Relaxed structures from a DFT study of the reaction PH2* → PH* + H* (decomposition of an adsorbed fragment; the group's H moves to a surface Si atom that is two bonds from its site, and its P atom bonds to a surface Si atom that is two bonds from its site) at the two atoms of one dimer (Si-PH2 and Si-H) on otherwise clean Si(001)-2×1, strained by −3.0% in its plane

They can include metastable forms and reference structures, such as a clean host or a free molecule. Learned potentials proposed many of the starting structures, and made any amorphous part.

A slab (H35PSi112), relaxed in r2SCAN+rVV10 with the first 64 atoms held:
148
Lattice="14.9135 0 0 0 14.9135 0 0 0 25" pbc="T T F"
H 1.864 0.753 6
H 5.593 0.753 6
H 9.321 0.753 6
H 13.049 0.753 6
H 1.864 2.975 6
H 5.593 2.975 6
H 9.321 2.975 6
H 13.049 2.975 6
H 1.864 4.482 6
H 5.593 4.482 6
H 9.321 4.482 6
H 13.049 4.482 6
H 1.864 6.704 6
H 5.593 6.704 6
H 9.321 6.704 6
H 13.049 6.704 6
H 1.864 8.21 6
H 5.593 8.21 6
H 9.321 8.21 6
H 13.049 8.21 6
H 1.864 10.432 6
H 5.593 10.432 6
H 9.321 10.432 6
H 13.049 10.432 6
H 1.864 11.938 6
H 5.593 11.938 6
H 9.321 11.938 6
H 13.049 11.938 6
H 1.864 14.16 6
H 5.593 14.16 6
H 9.321 14.16 6
H 13.049 14.16 6
Si 1.864 1.864 6.993
Si 5.593 1.864 6.993
Si 9.321 1.864 6.993
Si 13.049 1.864 6.993
Si 1.864 5.593 6.993
Si 5.593 5.593 6.993
Si 9.321 5.593 6.993
Si 13.049 5.593 6.993
Si 1.864 9.321 6.993
Si 5.593 9.321 6.993
Si 9.321 9.321 6.993
Si 13.049 9.321 6.993
Si 1.864 13.049 6.993
Si 5.593 13.049 6.993
Si 9.321 13.049 6.993
Si 13.049 13.049 6.993
Si 0 1.864 8.38
Si 3.728 1.864 8.38
Si 7.457 1.864 8.38
Si 11.185 1.864 8.38
Si 0 5.593 8.38
Si 3.728 5.593 8.38
Si 7.457 5.593 8.38
Si 11.185 5.593 8.38
Si 0 9.321 8.38
Si 3.728 9.321 8.38
Si 7.457 9.321 8.38
Si 11.185 9.321 8.38
Si 0 13.049 8.38
Si 3.728 13.049 8.38
Si 7.457 13.049 8.38
Si 11.185 13.049 8.38
Si 7.422 7.45 9.749
Si 11.262 7.44 9.746
Si 11.243 11.203 9.737
Si 3.793 0.001 9.774
Si 14.882 0.003 9.769
Si 3.75 3.732 9.781
Si 7.396 3.732 9.785
Si 11.166 3.733 9.796
Si 14.837 3.73 9.772
Si 3.773 7.447 9.753
Si 14.902 7.454 9.759
Si 3.747 11.193 9.75
Si 7.402 11.191 9.757
Si 14.874 11.193 9.758
Si 7.461 14.9 9.8
Si 11.214 14.903 9.803
Si 9.347 7.332 10.996
Si 9.337 11.212 10.999
Si 1.88 0.011 11.058
Si 1.829 3.729 11.064
Si 9.263 3.724 11.141
Si 1.887 7.455 11.066
Si 1.856 11.185 11.062
Si 5.594 7.417 11.212
Si 13.087 7.44 11.225
Si 5.559 11.212 11.215
Si 13.048 11.217 11.223
Si 9.339 14.865 11.185
Si 5.627 0.018 11.259
Si 13.064 0.033 11.258
Si 5.569 3.746 11.274
Si 13.004 3.739 11.255
Si 9.424 9.269 12.165
Si 1.848 1.867 12.434
Si 1.847 5.592 12.431
Si 1.894 9.323 12.428
Si 1.855 13.056 12.411
Si 9.296 1.847 12.512
Si 9.243 5.608 12.527
Si 5.535 9.313 12.56
Si 13.136 9.333 12.596
Si 9.286 12.916 12.572
Si 5.598 1.878 12.701
Si 13.008 1.889 12.711
Si 5.618 5.611 12.727
Si 13.017 5.606 12.691
Si 5.567 13.056 12.68
Si 13.059 13.072 12.674
Si 7.618 9.303 13.534
Si 11.136 9.313 13.754
Si 3.63 1.755 13.977
Si 11.051 1.918 14.024
Si 0.065 1.997 13.986
Si 0.066 5.48 13.979
Si 11.053 5.629 13.984
Si 3.631 5.714 13.968
Si 3.67 9.203 13.986
Si 0.115 9.447 13.969
Si 0.096 12.944 13.972
Si 3.617 13.184 13.969
Si 7.509 2.059 14.062
Si 7.517 5.603 14.14
Si 7.447 12.966 14.091
Si 11.166 13.257 14.07
Si 0.984 0.021 14.722
Si 2.73 3.737 14.727
Si 0.991 7.454 14.717
Si 2.747 11.187 14.708
Si 10.332 11.242 14.682
Si 8.395 0.063 14.787
Si 8.095 7.725 15.14
Si 8.039 10.914 15.133
Si 10.478 7.573 15.155
Si 10.402 3.793 15.272
Si 3.185 0.011 15.517
Si 10.618 0.109 15.474
Si 0.526 3.74 15.517
Si 3.195 7.454 15.512
Si 0.544 11.193 15.508
Si 7.985 3.797 15.592
H 6.154 9.355 16.448
H 11.074 7.688 16.518
H 11.118 3.789 16.584
P 7.535 9.332 16.817

A slab (H35PSi112), relaxed in r2SCAN+rVV10 with the first 64 atoms held:
148
Lattice="14.9135 0 0 0 14.9135 0 0 0 25" pbc="T T F"
H 1.864 0.753 6
H 5.593 0.753 6
H 9.321 0.753 6
H 13.049 0.753 6
H 1.864 2.975 6
H 5.593 2.975 6
H 9.321 2.975 6
H 13.049 2.975 6
H 1.864 4.482 6
H 5.593 4.482 6
H 9.321 4.482 6
H 13.049 4.482 6
H 1.864 6.704 6
H 5.593 6.704 6
H 9.321 6.704 6
H 13.049 6.704 6
H 1.864 8.21 6
H 5.593 8.21 6
H 9.321 8.21 6
H 13.049 8.21 6
H 1.864 10.432 6
H 5.593 10.432 6
H 9.321 10.432 6
H 13.049 10.432 6
H 1.864 11.938 6
H 5.593 11.938 6
H 9.321 11.938 6
H 13.049 11.938 6
H 1.864 14.16 6
H 5.593 14.16 6
H 9.321 14.16 6
H 13.049 14.16 6
Si 1.864 1.864 6.993
Si 5.593 1.864 6.993
Si 9.321 1.864 6.993
Si 13.049 1.864 6.993
Si 1.864 5.593 6.993
Si 5.593 5.593 6.993
Si 9.321 5.593 6.993
Si 13.049 5.593 6.993
Si 1.864 9.321 6.993
Si 5.593 9.321 6.993
Si 9.321 9.321 6.993
Si 13.049 9.321 6.993
Si 1.864 13.049 6.993
Si 5.593 13.049 6.993
Si 9.321 13.049 6.993
Si 13.049 13.049 6.993
Si 0 1.864 8.381
Si 3.728 1.864 8.381
Si 7.457 1.864 8.381
Si 11.185 1.864 8.381
Si 0 5.593 8.381
Si 3.728 5.593 8.381
Si 7.457 5.593 8.381
Si 11.185 5.593 8.381
Si 0 9.321 8.381
Si 3.728 9.321 8.381
Si 7.457 9.321 8.381
Si 11.185 9.321 8.381
Si 0 13.049 8.381
Si 3.728 13.049 8.381
Si 7.457 13.049 8.381
Si 11.185 13.049 8.381
Si 11.274 7.441 9.745
Si 11.238 11.203 9.745
Si 14.872 -0.001 9.772
Si 3.754 3.732 9.778
Si 7.4 3.732 9.784
Si 11.173 3.737 9.788
Si 14.844 3.728 9.77
Si 3.784 7.447 9.756
Si 7.437 7.453 9.756
Si 14.906 7.455 9.764
Si 3.745 11.193 9.756
Si 7.404 11.187 9.76
Si 14.865 11.189 9.766
Si 3.785 14.911 9.777
Si 7.435 14.911 9.778
Si 11.21 14.904 9.796
Si 9.369 7.409 11.007
Si 9.331 11.24 11.012
Si 1.872 0.002 11.06
Si 1.836 3.727 11.062
Si 9.275 3.765 11.132
Si 1.895 7.457 11.068
Si 1.85 11.185 11.067
Si 9.308 14.887 11.131
Si 13.008 3.723 11.247
Si 5.607 7.425 11.22
Si 13.09 7.45 11.236
Si 5.562 11.206 11.219
Si 13.041 11.201 11.24
Si 5.573 3.738 11.273
Si 5.621 14.91 11.261
Si 13.052 14.906 11.264
Si 9.483 9.323 12.222
Si 1.851 1.864 12.427
Si 1.852 5.59 12.427
Si 1.906 9.322 12.433
Si 1.845 13.053 12.423
Si 9.298 1.87 12.46
Si 9.238 5.652 12.507
Si 9.282 13.004 12.512
Si 5.568 9.317 12.579
Si 13.111 9.323 12.64
Si 5.586 1.862 12.693
Si 13.027 1.865 12.69
Si 5.607 5.604 12.722
Si 13.048 5.591 12.673
Si 5.587 13.039 12.697
Si 13.013 13.044 12.708
Si 7.658 9.305 13.554
Si 11.135 9.325 13.863
Si 3.626 1.743 13.98
Si 11.078 1.749 14.01
Si 0.075 1.975 13.979
Si 7.528 1.97 14.016
Si 0.08 5.468 13.985
Si 11.084 5.647 13.963
Si 3.628 5.707 13.974
Si 3.687 9.2 13.989
Si 0.123 9.436 13.968
Si 0.073 12.923 13.981
Si 11.047 13.09 14.023
Si 3.621 13.173 13.967
Si 7.514 5.621 14.128
Si 7.484 12.907 14.099
Si 2.726 3.727 14.725
Si 1 7.448 14.72
Si 2.754 11.178 14.715
Si 0.979 14.905 14.724
Si 10.134 3.709 14.765
Si 8.447 14.904 14.799
Si 10.473 7.533 15.189
Si 8.089 7.711 15.161
Si 8.145 10.874 15.169
Si 10.522 11.135 15.184
Si 0.524 3.72 15.517
Si 7.943 3.749 15.531
Si 3.204 7.45 15.514
Si 0.553 11.177 15.512
Si 3.182 14.91 15.517
Si 10.656 14.891 15.511
H 6.097 9.318 16.351
H 11.066 7.574 16.556
H 11.08 11.045 16.565
P 7.45 9.306 16.812

A slab (H35PSi112), relaxed in r2SCAN+rVV10 with the first 64 atoms held:
148
Lattice="14.9135 0 0 0 14.9135 0 0 0 25" pbc="T T F"
H 1.864 0.753 6
H 5.593 0.753 6
H 9.321 0.753 6
H 13.049 0.753 6
H 1.864 2.975 6
H 5.593 2.975 6
H 9.321 2.975 6
H 13.049 2.975 6
H 1.864 4.482 6
H 5.593 4.482 6
H 9.321 4.482 6
H 13.049 4.482 6
H 1.864 6.704 6
H 5.593 6.704 6
H 9.321 6.704 6
H 13.049 6.704 6
H 1.864 8.21 6
H 5.593 8.21 6
H 9.321 8.21 6
H 13.049 8.21 6
H 1.864 10.432 6
H 5.593 10.432 6
H 9.321 10.432 6
H 13.049 10.432 6
H 1.864 11.938 6
H 5.593 11.938 6
H 9.321 11.938 6
H 13.049 11.938 6
H 1.864 14.16 6
H 5.593 14.16 6
H 9.321 14.16 6
H 13.049 14.16 6
Si 1.864 1.864 6.993
Si 5.593 1.864 6.993
Si 9.321 1.864 6.993
Si 13.049 1.864 6.993
Si 1.864 5.593 6.993
Si 5.593 5.593 6.993
Si 9.321 5.593 6.993
Si 13.049 5.593 6.993
Si 1.864 9.321 6.993
Si 5.593 9.321 6.993
Si 9.321 9.321 6.993
Si 13.049 9.321 6.993
Si 1.864 13.049 6.993
Si 5.593 13.049 6.993
Si 9.321 13.049 6.993
Si 13.049 13.049 6.993
Si 0 1.864 8.381
Si 3.728 1.864 8.381
Si 7.457 1.864 8.381
Si 11.185 1.864 8.381
Si 0 5.593 8.381
Si 3.728 5.593 8.381
Si 7.457 5.593 8.381
Si 11.185 5.593 8.381
Si 0 9.321 8.381
Si 3.728 9.321 8.381
Si 7.457 9.321 8.381
Si 11.185 9.321 8.381
Si 0 13.049 8.381
Si 3.728 13.049 8.381
Si 7.457 13.049 8.381
Si 11.185 13.049 8.381
Si 11.272 7.441 9.747
Si 11.237 11.202 9.746
Si 14.873 -0.001 9.772
Si 3.754 3.731 9.777
Si 7.399 3.732 9.784
Si 11.173 3.737 9.788
Si 14.845 3.728 9.77
Si 3.782 7.447 9.756
Si 7.437 7.454 9.757
Si 14.907 7.455 9.764
Si 3.743 11.193 9.755
Si 7.405 11.187 9.761
Si 14.866 11.189 9.766
Si 3.785 14.911 9.776
Si 7.436 14.911 9.778
Si 11.211 14.904 9.795
Si 9.368 7.412 11.011
Si 9.331 11.238 11.015
Si 1.872 0.001 11.06
Si 1.836 3.726 11.061
Si 9.274 3.766 11.132
Si 1.895 7.456 11.069
Si 1.851 11.182 11.068
Si 9.309 14.887 11.13
Si 13.009 3.722 11.246
Si 5.605 7.426 11.218
Si 13.091 7.449 11.235
Si 5.56 11.207 11.217
Si 13.042 11.201 11.239
Si 5.572 3.738 11.272
Si 5.621 14.911 11.26
Si 13.054 14.906 11.263
Si 9.488 9.324 12.234
Si 1.851 1.863 12.426
Si 1.851 5.589 12.427
Si 1.913 9.32 12.437
Si 1.846 13.052 12.424
Si 9.299 1.87 12.46
Si 9.237 5.653 12.508
Si 9.283 13.005 12.511
Si 5.564 9.318 12.576
Si 13.118 9.323 12.638
Si 5.586 1.863 12.692
Si 13.028 1.864 12.69
Si 5.604 5.605 12.719
Si 13.049 5.59 12.672
Si 5.586 13.039 12.695
Si 13.017 13.045 12.707
Si 7.653 9.307 13.553
Si 11.145 9.325 13.868
Si 3.625 1.744 13.979
Si 11.078 1.749 14.01
Si 0.076 1.974 13.978
Si 7.527 1.97 14.015
Si 0.08 5.466 13.985
Si 11.086 5.644 13.961
Si 3.627 5.709 13.975
Si 3.693 9.2 13.997
Si 0.128 9.434 13.968
Si 0.075 12.921 13.981
Si 11.051 13.094 14.021
Si 3.622 13.173 13.967
Si 7.509 5.626 14.125
Si 7.483 12.906 14.095
Si 2.727 3.728 14.725
Si 1.005 7.445 14.718
Si 2.76 11.178 14.72
Si 0.98 14.904 14.723
Si 10.134 3.708 14.765
Si 8.445 14.903 14.796
Si 10.484 7.531 15.191
Si 8.099 7.707 15.162
Si 8.161 10.882 15.172
Si 10.54 11.138 15.185
Si 0.524 3.718 15.517
Si 7.942 3.753 15.526
Si 3.206 7.45 15.519
Si 0.555 11.174 15.513
Si 3.183 14.911 15.516
Si 10.654 14.891 15.511
H 11.073 7.567 16.561
P 7.163 9.319 16.571
H 11.093 11.053 16.569
H 7.953 9.312 17.756
